Relaxed structures from a DFT study of these cases:
- an O vacancy near the interface of amorphous Al2O3 on bixbyite In2O3(001)
- an O vacancy with added N near the interface of amorphous Al2O3 on bixbyite In2O3(001)

They can include metastable forms and reference structures, such as a clean host or a free molecule. Learned potentials proposed many of the starting structures, and made any amorphous part.

A periodic cell (Al44In48NO137, charge -1), relaxed in HSE06:
230
Lattice="10.1571 0 0 0 10.1571 0 0 0 26.5713" pbc="T T T"
O 9.563 3.169 0.003
O 6.486 3.949 0.199
O 1.934 4.473 0.18
O 3.86 9.426 0.349
In 2.654 7.721 0.929
In 0.096 4.915 1.041
In 0.206 9.794 1.091
In 7.869 2.647 1.156
In 2.711 2.79 1.203
In 5.322 5.39 1.224
In 7.603 7.711 1.152
In 5.265 0.526 1.263
O 9.305 1.202 2.114
O 1.186 6.393 2.129
O 6.307 9.056 2.133
O 4.184 4.01 2.238
O 3.993 6.756 2.305
O 1.712 9.121 2.418
O 3.647 1.317 2.543
O 8.755 4.111 2.484
O 6.772 6.298 2.513
O 9.068 8.624 2.476
O 6.485 1.686 2.642
O 1.371 3.606 2.653
In 7.821 0.091 3.339
In 2.646 5.214 3.314
In 9.984 2.656 3.685
In 0.484 7.724 3.652
In 5.512 7.726 3.663
In 4.906 2.655 3.765
In 2.66 0.13 3.989
In 7.791 5.2 4.054
O 4.005 8.699 4.748
O 1.352 1.685 4.832
O 6.441 3.658 4.82
O 9.106 6.783 4.802
O 8.749 1.254 4.865
O 3.657 4.116 4.907
O 1.73 6.337 4.874
O 6.786 9.158 4.851
O 6.322 6.415 5.227
O 1.254 9.092 5.205
O 4.093 1.309 5.272
O 9.209 4.016 5.257
In 0.159 0.481 6.227
In 2.691 2.688 6.234
In 7.78 2.68 6.232
In 5.223 4.881 6.242
In 0.157 5.568 6.233
In 2.675 7.761 6.221
In 7.756 7.759 6.215
In 5.231 9.948 6.21
O 6.346 1.346 7.162
O 1.28 4.038 7.203
O 4.102 6.427 7.193
O 9.184 9.105 7.171
O 3.645 9.193 7.539
O 1.724 1.269 7.581
O 9.131 1.713 7.63
O 6.806 4.117 7.551
O 8.735 6.351 7.551
O 1.335 6.805 7.641
O 6.411 8.738 7.616
O 4.036 3.653 7.668
In 7.761 0.155 8.403
In 2.694 5.237 8.442
In 0.511 2.694 8.771
In 5.588 2.702 8.783
In 4.867 7.789 8.762
In 9.953 7.78 8.773
In 2.687 0.166 9.115
In 7.774 5.246 9.101
O 9.128 3.667 9.844
O 6.425 6.83 9.841
O 6.811 1.294 9.904
O 4.027 1.734 9.926
O 1.335 8.759 9.885
O 8.733 9.207 9.933
O 1.724 4.124 9.974
O 3.641 6.396 9.957
O 6.381 4.074 10.299
O 9.2 6.434 10.323
O 4.091 9.16 10.309
O 1.269 1.363 10.354
In 5.206 0.537 11.328
In 7.814 2.72 11.279
In 0.162 4.887 11.3
In 5.266 5.626 11.299
In 2.686 7.834 11.312
In 7.734 7.792 11.311
In 0.125 10.001 11.317
In 2.707 2.69 11.366
O 4.141 4.075 12.16
O 6.292 9.137 12.219
O 1.24 6.447 12.347
O 9.199 1.376 12.378
O 6.444 1.783 12.56
O 8.807 4.134 12.605
O 6.801 6.372 12.626
O 9.108 8.773 12.646
O 1.376 3.659 12.739
O 4.025 6.9 12.683
O 1.691 9.213 12.659
O 3.664 1.36 12.855
In 7.662 0.161 13.442
In 2.731 5.288 13.394
In 5.042 2.842 13.85
In 0.394 7.743 13.822
In 10.002 2.753 13.924
In 5.495 7.766 13.958
In 7.857 5.257 14.168
In 2.571 0.122 14.26
O 3.785 4.296 14.827
O 8.909 6.951 14.879
O 7 8.956 14.85
N 6.724 3.645 14.954
O 4.15 9.121 14.997
O 1.103 1.458 15.099
O 8.715 1.143 15.195
O 5.869 1.227 15.157
O 2.095 6.327 15.255
O 9.457 4.183 15.357
O 5.996 6.292 15.369
O 1.111 8.944 15.424
Al 7.281 2.082 15.745
Al 7.99 8.064 15.923
Al 4.789 0.227 16.059
Al 10.144 0.206 16.083
Al 5.991 4.766 16.194
O 3.378 1.246 16.328
Al 3.096 5.003 16.302
O 1.662 3.936 16.53
Al 1.709 7.366 16.668
Al 1.929 2.137 16.759
Al 0.101 4.811 16.765
O 9.139 9.066 16.888
O 4.622 4.138 17.162
O 0.172 6.543 17.257
O 7.461 4.919 17.373
O 7.074 7.68 17.382
O 0.627 1.109 17.535
O 7.35 2.103 17.546
O 5.627 10.004 17.537
O 3.024 6.278 17.604
O 1.434 8.577 18.003
Al 9.829 8.133 18.317
Al 8.002 3.538 18.389
O 9.78 3.99 18.382
Al 7.454 6.334 18.388
Al 5.867 8.457 18.472
O 2.428 2.786 18.559
Al 4.144 3.235 18.582
Al 6.543 0.89 18.696
O 4.191 8.225 18.963
O 5.942 6.507 19.243
Al 0.735 0.705 19.265
Al 3.802 6.42 19.294
Al 2.577 8.748 19.306
O 5.015 1.847 19.398
O 8.769 6.969 19.432
Al 1.084 3.579 19.457
O 6.822 9.448 19.573
O 9.722 9.521 19.61
O 6.907 3.924 19.705
O 4.2 4.585 19.712
O 2.424 0.268 19.794
O 7.708 1.459 20.055
O 2.203 7.253 20.137
O 0.263 2.166 20.195
O 1.807 4.712 20.614
Al 5.895 5.281 20.599
Al 8.218 9.861 20.651
Al 3.926 1.012 20.771
Al 6.474 2.57 20.907
O 4.371 6.343 21.204
Al 8.501 6.819 21.23
O 3.083 2.423 21.537
Al 3.607 4.215 21.478
Al 1.572 6.292 21.461
Al 9.27 2.272 21.6
O 5.535 1.217 21.743
O 7.255 5.713 21.689
O 5.426 3.934 21.786
O 7.848 8.399 21.793
O 3.733 9.485 21.785
O 10.005 6.17 21.947
O 9.146 0.537 22.037
O 7.757 2.977 22.094
Al 3.995 7.722 22.218
O 0.181 3.384 22.551
O 2.359 7.3 22.766
Al 1.862 2.801 22.893
O 1.468 0.929 22.95
O 2.751 4.473 23.04
Al 6.902 4.231 23.078
Al 2.925 10.147 23.198
Al 6.914 8.315 23.345
Al 10.142 0.053 23.407
Al 9.949 4.974 23.352
Al 5.707 1.189 23.485
O 5.207 7.748 23.522
O 0.111 8.544 23.946
O 6.877 10.027 23.998
O 4.09 0.906 24.136
O 8.418 4.712 24.118
O 6.149 2.727 24.18
O 6.11 5.393 24.161
O 7.942 7.41 24.427
O 0.878 5.832 24.495
Al 1.752 7.636 24.493
O 2.507 9.292 24.626
O 1.661 3 24.667
O 9.471 1.009 24.798
Al 4.836 6.341 24.919
Al 2.389 4.752 25.015
Al 7.496 5.832 25.219
Al 7.905 0.325 25.397
O 3.143 6.785 25.383
Al 9.451 7.777 25.399
O 4.182 4.585 25.503
Al 0.447 2.18 25.618
Al 5.299 3.217 25.638
Al 3.209 0.419 25.753
O 6.052 6.71 26.292
O 0.881 8.041 26.314
O 8.609 9.13 26.331
O 4.213 1.951 26.446
O 6.924 1.142 26.54
O 8.797 6.33 26.514
O 1.569 1.09 26.565

A periodic cell (Al44In48NO137, charge +4, net moment 1 μB), relaxed in HSE06:
230
Lattice="10.1571 0 0 0 10.1571 0 0 0 26.5713" pbc="T T T"
O 6.595 4.096 0.095
O 2.027 4.522 0.134
O 3.826 9.338 0.382
In 0.151 4.934 1.05
In 2.534 7.767 1.052
In 7.908 2.734 1.176
In 2.732 2.806 1.205
In 5.279 5.458 1.188
In 7.63 7.743 1.205
In 0.137 9.914 1.162
In 5.198 0.489 1.344
O 9.254 1.293 2.128
O 6.311 9.086 2.136
O 4.215 4.024 2.184
O 1.15 6.435 2.156
O 3.95 6.775 2.314
O 1.64 9.186 2.422
O 8.772 4.177 2.481
O 6.73 6.329 2.489
O 9.049 8.7 2.497
O 3.616 1.34 2.566
O 6.466 1.733 2.59
O 1.371 3.655 2.604
In 2.644 5.25 3.328
In 7.784 0.162 3.375
In 9.985 2.736 3.707
In 0.446 7.772 3.692
In 5.484 7.757 3.671
In 4.906 2.7 3.762
In 2.636 0.184 4.024
In 7.771 5.249 4.046
O 3.981 8.748 4.735
O 1.337 1.75 4.83
O 6.433 3.703 4.817
O 9.072 6.832 4.805
O 8.735 1.317 4.87
O 3.652 4.161 4.883
O 1.71 6.382 4.874
O 6.752 9.211 4.855
O 6.306 6.463 5.216
O 1.236 9.146 5.209
O 4.087 1.367 5.275
O 9.193 4.073 5.255
In 0.14 0.539 6.22
In 2.683 2.742 6.224
In 7.766 2.737 6.226
In 5.211 4.936 6.225
In 0.141 5.617 6.225
In 2.664 7.809 6.206
In 7.731 7.81 6.209
In 5.216 10.005 6.206
O 6.328 1.404 7.184
O 1.267 4.092 7.201
O 4.097 6.482 7.192
O 9.164 9.162 7.157
O 3.638 9.243 7.53
O 1.705 1.328 7.57
O 9.107 1.775 7.635
O 6.791 4.173 7.56
O 8.725 6.408 7.56
O 1.331 6.855 7.632
O 6.404 8.793 7.626
O 4.021 3.717 7.656
In 7.747 0.218 8.374
In 2.684 5.298 8.408
In 0.486 2.76 8.733
In 5.574 2.773 8.749
In 4.857 7.842 8.731
In 9.95 7.84 8.718
In 2.683 0.222 9.07
In 7.773 5.288 9.082
O 6.806 1.362 9.935
O 4.015 1.813 9.914
O 9.126 3.725 9.877
O 6.412 6.873 9.854
O 1.328 8.811 9.853
O 8.729 9.282 9.908
O 1.712 4.205 9.97
O 3.631 6.444 9.962
O 1.26 1.438 10.327
O 6.37 4.131 10.332
O 9.204 6.493 10.333
O 4.085 9.215 10.305
In 5.203 0.614 11.235
In 7.748 7.845 11.21
In 0.142 10.066 11.224
In 2.662 2.775 11.294
In 7.785 2.775 11.257
In 0.172 4.953 11.273
In 5.239 5.692 11.263
In 2.662 7.874 11.259
O 6.331 9.247 12.141
O 4.119 4.149 12.166
O 9.225 1.461 12.389
O 1.227 6.488 12.437
O 8.769 4.18 12.62
O 9.108 8.827 12.57
O 1.69 9.279 12.597
O 6.422 1.822 12.66
O 6.755 6.519 12.694
O 4.001 6.973 12.697
O 3.614 1.387 12.814
O 1.367 3.729 12.75
In 7.789 0.189 13.314
In 2.734 5.342 13.456
In 4.877 2.825 13.702
In 5.458 8.082 13.707
In 0.403 7.898 13.767
In 10.03 2.802 13.915
In 8.038 5.456 14.034
In 2.517 0.184 14.208
O 3.771 4.158 14.822
O 6.975 9.091 14.823
O 8.909 7.109 14.872
O 4.205 9.324 14.927
O 1.091 1.526 15.134
O 8.694 0.952 15.277
O 6.338 2.679 15.285
O 9.247 4.172 15.341
N 6.179 5.404 15.338
O 1.082 9.078 15.333
O 2.336 6.27 15.426
O 5.406 6.329 15.37
Al 8.003 8.209 15.923
Al 0.015 0.17 16.101
Al 7.202 1.366 16.074
Al 3.147 4.815 16.357
O 1.579 3.875 16.458
Al 4.45 10.026 16.515
O 3.355 1.207 16.554
Al 6.211 3.876 16.579
Al 1.857 2.109 16.801
Al 0.003 4.695 16.756
Al 1.741 6.994 16.906
O 6.097 0.32 16.989
O 9.149 9.043 16.97
O 4.596 3.88 17.232
O 0.096 6.409 17.227
O 6.98 7.552 17.231
O 7.516 4.789 17.456
O 0.613 1.035 17.576
O 7.317 2.276 17.622
O 2.909 5.934 17.854
O 4.303 8.86 17.905
O 1.479 8.318 18.085
Al 7.487 6.282 18.346
O 9.811 3.952 18.425
Al 9.838 8.11 18.372
Al 5.85 8.18 18.507
O 2.317 2.801 18.58
Al 4.049 3.001 18.637
Al 8.112 3.49 18.602
Al 6.511 0.896 18.696
Al 2.872 8.863 18.982
Al 0.768 0.697 19.323
O 4.944 1.623 19.335
O 6.001 6.549 19.3
O 8.768 6.943 19.404
O 6.722 9.407 19.409
Al 1.069 3.64 19.514
Al 3.276 5.868 19.62
O 9.733 9.506 19.607
O 2.482 0.251 19.706
O 6.931 3.899 19.801
O 4.232 4.308 19.796
O 7.704 1.402 20.013
O 3.34 7.608 20.062
O 0.296 2.183 20.249
O 1.798 5.052 20.427
Al 8.216 9.812 20.613
Al 5.915 5.248 20.652
Al 3.963 0.928 20.827
Al 6.595 2.516 21.004
Al 8.506 6.746 21.235
O 4.318 5.937 21.407
O 3.135 2.377 21.587
Al 3.843 4.088 21.632
O 5.613 1.157 21.725
Al 9.351 2.202 21.683
O 7.859 8.367 21.708
O 7.205 5.733 21.762
O 3.76 9.523 21.786
O 5.556 3.789 21.872
Al 3.883 7.659 21.869
O 9.152 0.476 22.016
O 9.894 5.934 21.977
O 7.876 2.975 22.133
Al 1.539 5.789 22.202
O 0.23 3.319 22.607
O 2.294 7.328 22.64
Al 1.884 2.661 22.927
O 2.652 4.453 22.899
O 1.48 0.835 22.958
Al 6.83 4.105 23.191
Al 2.943 10.037 23.228
O 5.203 7.772 23.283
Al 6.948 8.269 23.275
Al 9.7 4.806 23.399
Al 10.127 10.141 23.41
Al 5.704 1.064 23.476
O 0.059 8.48 23.939
O 6.904 9.956 23.999
O 4.095 0.829 24.16
O 6.222 2.589 24.153
O 5.869 5.262 24.241
O 0.913 5.657 24.187
O 8.244 4.605 24.257
O 7.853 7.296 24.424
Al 1.737 7.579 24.478
O 1.755 2.936 24.673
Al 4.894 6.658 24.699
O 2.53 9.187 24.657
O 9.477 1.022 24.762
Al 2.446 4.717 24.969
O 3.179 6.5 25.057
Al 7.895 0.383 25.383
O 4.219 4.128 25.401
Al 7.335 5.713 25.39
Al 9.374 7.746 25.397
Al 0.482 2.156 25.606
Al 3.199 0.346 25.785
Al 5.552 2.89 25.754
O 5.934 6.779 26.229
O 0.918 7.744 26.177
O 8.629 9.181 26.33
O 6.852 1.343 26.418
O 4.228 1.838 26.51
O 8.726 6.333 26.544
O 1.553 1.034 26.559
O 9.635 3.193 26.559

A periodic cell (Al44In48NO137, charge +3), relaxed in HSE06:
230
Lattice="10.1571 0 0 0 10.1571 0 0 0 26.5713" pbc="T T T"
O 1.535 1.082 0.002
O 9.57 3.175 0.003
O 6.447 3.979 0.168
O 1.904 4.516 0.218
O 3.821 9.412 0.362
In 2.585 7.756 0.978
In 7.837 2.671 1.134
In 0.058 4.923 1.094
In 0.148 9.864 1.131
In 2.68 2.8 1.231
In 5.292 5.429 1.213
In 7.599 7.736 1.169
In 5.238 0.525 1.268
O 9.257 1.25 2.13
O 1.141 6.428 2.146
O 6.289 9.072 2.129
O 4.157 4.037 2.218
O 3.954 6.78 2.299
O 1.657 9.159 2.407
O 3.618 1.335 2.545
O 8.708 4.131 2.479
O 6.738 6.325 2.498
O 9.037 8.666 2.482
O 6.449 1.715 2.625
O 1.333 3.639 2.656
In 7.776 0.133 3.344
In 2.619 5.246 3.309
In 4.884 2.686 3.749
In 9.946 2.69 3.688
In 0.444 7.759 3.662
In 5.476 7.755 3.65
In 2.63 0.166 3.988
In 7.755 5.231 4.044
O 3.976 8.736 4.739
O 1.321 1.721 4.827
O 6.409 3.691 4.825
O 9.07 6.814 4.803
O 8.712 1.286 4.875
O 3.631 4.154 4.896
O 1.703 6.368 4.875
O 6.749 9.197 4.854
O 6.292 6.453 5.218
O 1.228 9.127 5.199
O 4.071 1.351 5.271
O 9.175 4.051 5.255
In 0.131 0.519 6.204
In 2.665 2.727 6.206
In 7.75 2.717 6.213
In 5.193 4.921 6.214
In 0.132 5.601 6.206
In 2.653 7.797 6.192
In 7.724 7.795 6.192
In 5.207 9.99 6.187
O 6.313 1.387 7.185
O 1.253 4.079 7.202
O 4.086 6.468 7.194
O 9.157 9.147 7.157
O 3.63 9.228 7.531
O 1.694 1.315 7.572
O 9.094 1.76 7.635
O 6.779 4.157 7.562
O 8.718 6.396 7.559
O 1.324 6.841 7.631
O 6.398 8.779 7.623
O 4.005 3.7 7.662
In 7.738 0.203 8.364
In 2.674 5.284 8.399
In 0.476 2.745 8.723
In 5.565 2.76 8.74
In 4.85 7.829 8.72
In 9.944 7.827 8.708
In 2.678 0.21 9.062
In 7.766 5.274 9.072
O 6.801 1.349 9.934
O 4.01 1.8 9.917
O 9.122 3.715 9.877
O 6.405 6.861 9.852
O 1.323 8.798 9.853
O 8.723 9.271 9.908
O 1.705 4.195 9.972
O 3.623 6.432 9.964
O 1.255 1.428 10.328
O 6.366 4.119 10.334
O 9.199 6.482 10.333
O 4.082 9.203 10.305
In 5.202 0.6 11.23
In 7.745 7.833 11.206
In 0.14 10.052 11.219
In 2.658 2.766 11.289
In 7.781 2.764 11.25
In 0.168 4.944 11.272
In 5.234 5.682 11.258
In 2.662 7.864 11.258
O 6.329 9.235 12.144
O 4.115 4.138 12.164
O 9.223 1.451 12.385
O 1.224 6.478 12.443
O 8.767 4.171 12.621
O 9.108 8.817 12.568
O 1.692 9.271 12.597
O 6.421 1.809 12.656
O 6.753 6.51 12.691
O 4.001 6.96 12.701
O 3.612 1.379 12.818
O 1.369 3.722 12.753
In 7.789 0.179 13.309
In 2.734 5.334 13.462
In 4.879 2.814 13.698
In 5.466 8.06 13.714
In 0.403 7.893 13.77
In 10.028 2.795 13.911
In 8.031 5.443 14.043
In 2.522 0.178 14.215
O 3.81 4.175 14.821
O 6.982 9.089 14.825
O 8.909 7.104 14.871
O 4.212 9.303 14.925
O 1.089 1.53 15.131
O 8.695 0.951 15.274
O 6.343 2.676 15.275
O 9.267 4.164 15.34
O 1.081 9.086 15.323
N 6.207 5.373 15.37
O 2.363 6.271 15.433
O 5.443 6.299 15.403
Al 8.011 8.207 15.926
Al 0.019 0.175 16.097
Al 7.201 1.361 16.066
O 1.608 3.877 16.449
Al 3.18 4.814 16.365
O 3.347 1.187 16.52
Al 4.452 10.013 16.512
Al 6.223 3.847 16.604
Al 0.026 4.69 16.748
Al 1.865 2.109 16.8
Al 1.772 6.979 16.926
O 6.096 0.324 16.984
O 9.16 9.043 16.965
O 4.6 3.847 17.238
O 0.124 6.4 17.216
O 6.985 7.551 17.229
O 7.529 4.797 17.459
O 0.618 1.036 17.573
O 7.308 2.29 17.606
O 2.957 5.937 17.857
O 4.305 8.855 17.901
O 1.497 8.312 18.092
O 9.825 3.948 18.41
Al 7.509 6.29 18.353
Al 9.855 8.128 18.374
Al 5.845 8.166 18.515
O 2.319 2.796 18.575
Al 8.128 3.486 18.599
Al 6.507 0.888 18.698
Al 4.051 2.992 18.656
Al 2.884 8.865 19.003
Al 0.776 0.708 19.328
O 4.94 1.603 19.332
O 6.011 6.535 19.29
O 8.796 6.967 19.393
O 6.718 9.399 19.402
Al 1.082 3.658 19.513
Al 3.32 5.877 19.635
O 9.739 9.517 19.605
O 2.484 0.256 19.709
O 6.943 3.871 19.795
O 4.244 4.294 19.804
O 7.702 1.39 20
O 3.379 7.621 20.079
O 0.298 2.197 20.238
O 1.799 5.096 20.381
Al 8.216 9.816 20.626
Al 5.959 5.244 20.662
Al 3.99 0.935 20.847
Al 6.621 2.509 21.018
Al 8.555 6.787 21.24
O 4.347 5.935 21.392
O 3.165 2.385 21.593
Al 3.889 4.087 21.641
O 5.631 1.173 21.749
Al 9.394 2.204 21.702
O 7.301 5.712 21.683
O 7.835 8.378 21.712
O 3.773 9.542 21.796
O 5.604 3.8 21.882
Al 3.936 7.664 21.923
O 9.177 0.475 22.007
O 9.956 5.997 21.992
O 7.895 2.923 22.166
Al 1.592 5.828 22.175
O 0.256 3.367 22.568
O 2.34 7.344 22.671
O 2.651 4.478 22.841
O 1.474 0.895 22.93
Al 1.903 2.719 22.937
Al 6.91 4.082 23.219
Al 2.943 10.097 23.216
O 5.166 7.709 23.316
Al 6.879 8.252 23.292
Al 10.151 0.001 23.413
Al 9.775 4.848 23.404
Al 5.71 1.103 23.517
O 0.097 8.493 23.917
O 6.884 9.961 23.994
O 4.078 0.899 24.144
O 6.101 5.368 24.112
O 6.164 2.645 24.215
O 0.946 5.703 24.234
O 8.35 4.584 24.274
O 7.927 7.36 24.386
Al 1.75 7.671 24.495
O 1.714 2.996 24.683
O 2.477 9.301 24.651
O 9.474 1.013 24.759
Al 4.802 6.321 24.798
Al 2.379 4.783 25.112
O 3.1 6.684 25.244
Al 7.415 5.825 25.267
Al 7.902 0.324 25.387
O 4.145 4.503 25.361
Al 9.412 7.771 25.392
Al 0.448 2.183 25.618
Al 5.266 3.174 25.652
Al 3.18 0.423 25.782
O 5.975 6.706 26.226
O 0.895 7.89 26.22
O 8.64 9.143 26.323
O 6.911 1.138 26.526
O 4.176 1.937 26.464
O 8.75 6.341 26.514

A periodic cell (Al44In48O138), relaxed in r2SCAN:
230
Lattice="10.1571 0 0 0 10.1571 0 0 0 26.5713" pbc="T T T"
O 6.476 4.036 0.069
O 1.925 4.508 0.244
O 3.841 9.399 0.328
In 2.598 7.738 0.956
In 7.84 2.675 1.102
In 0.054 4.925 1.095
In 0.16 9.81 1.079
In 5.244 0.529 1.25
In 2.677 2.771 1.234
In 5.292 5.432 1.216
In 7.584 7.723 1.152
O 9.272 1.231 2.071
O 1.151 6.426 2.128
O 6.284 9.071 2.11
O 4.175 4.014 2.19
O 3.96 6.776 2.296
O 1.679 9.152 2.384
O 3.629 1.319 2.525
O 8.697 4.119 2.456
O 6.744 6.312 2.487
O 9.041 8.644 2.452
O 6.467 1.729 2.591
O 1.329 3.632 2.648
In 7.792 0.121 3.324
In 2.627 5.239 3.311
In 4.898 2.677 3.749
In 9.944 2.67 3.679
In 0.451 7.756 3.657
In 5.479 7.751 3.659
In 2.633 0.155 3.984
In 7.763 5.224 4.045
O 3.972 8.733 4.729
O 1.329 1.712 4.808
O 6.422 3.68 4.813
O 9.072 6.811 4.784
O 6.756 9.195 4.834
O 8.714 1.273 4.856
O 3.64 4.146 4.876
O 1.707 6.362 4.866
O 9.189 4.039 5.237
O 6.298 6.446 5.208
O 1.221 9.118 5.189
O 4.079 1.346 5.255
In 0.136 0.509 6.214
In 2.67 2.72 6.209
In 7.757 2.713 6.224
In 5.202 4.916 6.223
In 0.136 5.594 6.214
In 2.655 7.795 6.202
In 7.734 7.793 6.198
In 5.213 9.991 6.196
O 6.313 1.389 7.193
O 1.258 4.069 7.191
O 4.095 6.469 7.179
O 9.164 9.139 7.166
O 8.723 6.383 7.544
O 3.631 9.232 7.523
O 1.701 1.304 7.561
O 9.098 1.754 7.631
O 6.788 4.157 7.558
O 1.331 6.839 7.636
O 6.405 8.777 7.612
O 4.011 3.689 7.652
In 7.738 0.2 8.389
In 2.684 5.276 8.41
In 0.485 2.736 8.737
In 4.859 7.827 8.727
In 9.948 7.817 8.734
In 5.57 2.76 8.77
In 2.69 0.212 9.077
In 7.772 5.276 9.084
O 6.423 6.875 9.84
O 4.022 1.794 9.923
O 9.122 3.702 9.875
O 1.326 8.801 9.873
O 8.723 9.274 9.932
O 6.805 1.332 9.973
O 1.716 4.183 9.972
O 3.644 6.415 9.957
O 1.267 1.419 10.337
O 6.375 4.116 10.346
O 9.197 6.482 10.336
O 4.093 9.197 10.309
In 7.738 7.851 11.239
In 0.135 10.055 11.249
In 5.206 0.587 11.287
In 2.678 2.763 11.303
In 7.798 2.755 11.282
In 0.162 4.928 11.279
In 5.267 5.706 11.28
In 2.667 7.846 11.251
O 4.142 4.153 12.163
O 6.299 9.218 12.236
O 9.252 1.438 12.422
O 1.229 6.471 12.387
O 8.777 4.147 12.65
O 9.127 8.802 12.624
O 6.46 1.838 12.737
O 6.796 6.527 12.675
O 4.001 6.996 12.699
O 1.681 9.244 12.657
O 3.68 1.403 12.808
O 1.365 3.689 12.762
In 7.787 0.172 13.358
In 2.749 5.328 13.412
In 4.948 2.901 13.739
In 0.429 7.822 13.799
In 5.461 7.979 13.871
In 10.049 2.771 13.967
In 8.039 5.466 14.037
In 2.592 0.178 14.14
O 3.624 4.055 14.824
O 8.896 7.116 14.925
O 6.978 9.131 14.898
O 6.098 5.223 14.951
O 4.201 9.461 15.095
O 1.253 1.443 15.224
O 8.818 0.97 15.289
O 2.187 6.298 15.302
O 9.303 4.219 15.367
O 5.256 6.37 15.363
O 6.403 2.703 15.459
O 1.18 8.886 15.525
Al 8.002 8.224 15.967
Al 0.102 0.131 16.165
Al 7.352 1.416 16.174
Al 3.149 4.968 16.293
Al 6.082 4.176 16.369
O 1.612 3.938 16.514
Al 4.511 0.037 16.652
Al 0.079 4.817 16.742
Al 1.689 7.303 16.689
Al 1.903 2.177 16.877
O 3.574 1.498 16.965
O 9.155 9.072 17.013
O 6.183 0.382 17.056
O 4.578 4.063 17.21
O 0.122 6.535 17.224
O 7 7.57 17.272
O 7.429 4.787 17.401
O 0.691 1.028 17.612
O 2.935 6.16 17.697
O 7.776 2.013 17.778
O 4.335 8.959 17.984
O 1.479 8.411 18.138
Al 7.474 6.267 18.342
O 9.795 4.087 18.399
Al 9.855 8.089 18.398
Al 4.06 2.907 18.467
Al 8.121 3.531 18.501
Al 5.855 8.181 18.528
O 2.295 2.855 18.639
Al 6.676 0.866 18.756
Al 2.888 8.876 19.032
O 5.982 6.527 19.292
Al 0.774 0.69 19.357
O 5.076 1.678 19.392
Al 3.285 5.881 19.437
O 8.765 6.913 19.418
O 6.772 9.358 19.446
Al 1.014 3.686 19.479
O 2.506 0.281 19.746
O 4.196 4.296 19.711
O 9.746 9.478 19.663
O 6.953 3.829 19.751
O 3.359 7.579 20.066
O 7.724 1.302 20.202
O 0.243 2.205 20.206
O 1.735 5.192 20.228
Al 5.905 5.193 20.607
Al 8.23 9.746 20.697
Al 3.99 0.937 20.837
Al 6.535 2.464 20.985
Al 8.512 6.714 21.25
O 4.342 5.905 21.412
Al 9.265 2.154 21.629
O 3.138 2.372 21.589
Al 3.827 4.088 21.561
O 7.255 5.629 21.677
O 5.58 1.131 21.784
O 5.536 3.765 21.825
O 7.819 8.305 21.754
O 3.764 9.499 21.779
Al 3.921 7.621 21.902
Al 1.572 5.869 21.95
O 9.944 5.959 22.004
O 9.192 0.426 22.057
O 7.804 2.894 22.16
O 0.16 3.291 22.553
O 2.301 7.317 22.645
O 2.494 4.495 22.686
O 1.49 0.874 22.944
Al 1.835 2.712 22.877
Al 6.89 4.108 23.143
Al 2.952 10.063 23.204
O 5.131 7.69 23.334
Al 6.857 8.213 23.323
Al 9.816 4.805 23.438
Al 0.019 10.138 23.439
Al 5.71 1.09 23.529
O 0.069 8.456 23.913
O 6.878 9.934 23.996
O 6.075 5.349 24.095
O 4.084 0.846 24.155
O 6.14 2.649 24.186
O 8.336 4.561 24.236
O 0.869 5.73 24.383
O 7.895 7.296 24.396
Al 1.708 7.633 24.48
O 1.679 3.037 24.636
O 2.451 9.266 24.634
O 9.487 0.983 24.786
Al 4.777 6.317 24.771
Al 2.327 4.8 25.138
O 4.093 4.494 25.263
Al 7.384 5.732 25.291
O 3.075 6.693 25.262
Al 7.904 0.299 25.38
Al 9.384 7.707 25.38
Al 0.454 2.182 25.599
Al 5.244 3.2 25.6
Al 3.184 0.406 25.759
O 5.939 6.701 26.208
O 0.855 7.932 26.247
O 8.595 9.094 26.291
O 4.188 1.952 26.439
O 1.564 1.088 26.532
O 6.913 1.145 26.495
O 9.576 3.189 26.539
O 8.735 6.293 26.517
